Relaxed structures from a DFT study of the aqueous cleavage of the Si-C bond of Si(OH)3-CH2SiH3 (a cluster model of SiC or SiCO) by OH⁻; 2 further explicit waters

They can include metastable forms and fragments. Learned potentials proposed many of the starting structures.

The reactants' complex (1 C, 13 H, 6 O and 2 Si atoms, charge -1, singlet), relaxed in B3LYP-D4 in a continuum of water:
22
pbc="F F F"
O 1.053 1.055 1.662
Si -0.496 0.883 1.069
O -0.621 1.361 -0.448
O -1.432 1.773 2.135
C -1.064 -0.879 1.335
Si -0.234 -2.188 0.292
O 1.31 0.905 -2.119
O 3.027 0.274 -0.121
O -2.526 0.333 -1.948
H 1.785 0.773 1.063
H 0.543 1.113 -1.482
H -1.32 2.735 2.101
H -2.148 -0.933 1.13
H -0.926 -1.149 2.398
H -0.722 -3.551 0.641
H -0.502 -1.979 -1.156
H 1.242 -2.186 0.482
H 1.524 1.744 -2.551
H 2.479 0.474 -0.927
H 3.073 -0.694 -0.086
H -1.802 0.714 -1.358
H -2.245 -0.579 -2.113

The products' complex (1 C, 13 H, 6 O and 2 Si atoms, charge -1, singlet), relaxed in B3LYP-D4 in a continuum of water:
22
pbc="F F F"
O 0.867 1.032 -1.471
Si -0.657 1.61 -1.19
O -1.112 2.248 -2.667
O -1.678 0.57 -0.583
C 1.442 -0.91 1.638
Si 0.242 0.023 2.723
O -0.441 2.975 -0.252
O -1.308 -1.97 -0.672
O 0.965 -1.652 -2.102
H 0.932 0.084 -1.74
H -2.033 2.539 -2.733
H -1.462 -0.958 -0.608
H 2.459 -0.499 1.744
H 1.469 -1.975 1.918
H 0.658 -0.04 4.151
H -1.13 -0.542 2.628
H 0.175 1.46 2.344
H -0.33 2.811 0.696
H -1.101 -2.257 0.229
H 1.145 -0.833 0.583
H 0.134 -1.88 -1.604
H 0.763 -1.836 -3.032

An intermediate (1 C, 13 H, 6 O and 2 Si atoms, charge -1, singlet), relaxed in B3LYP-D4 in a continuum of water:
22
pbc="F F F"
O 0.531 -0.299 2.017
Si -0.662 -0.221 0.785
O -1.326 -1.827 1.264
O -2.182 0.444 1.176
C -0.216 -0.797 -0.965
Si -1.613 -0.599 -2.181
O -0.102 1.434 0.38
O 2.228 1.969 -0.766
O 3.137 0.086 1.14
H 0.451 -1.116 2.531
H -0.785 -2.57 0.966
H -2.795 -0.238 1.484
H 0.066 -1.863 -0.969
H 0.64 -0.226 -1.359
H -2.021 0.825 -2.327
H -2.819 -1.367 -1.767
H -1.243 -1.083 -3.542
H 2.231 -0.078 1.493
H 1.332 1.805 -0.345
H 2.45 2.885 -0.542
H 2.98 0.762 0.445
H -0.283 2.076 1.081
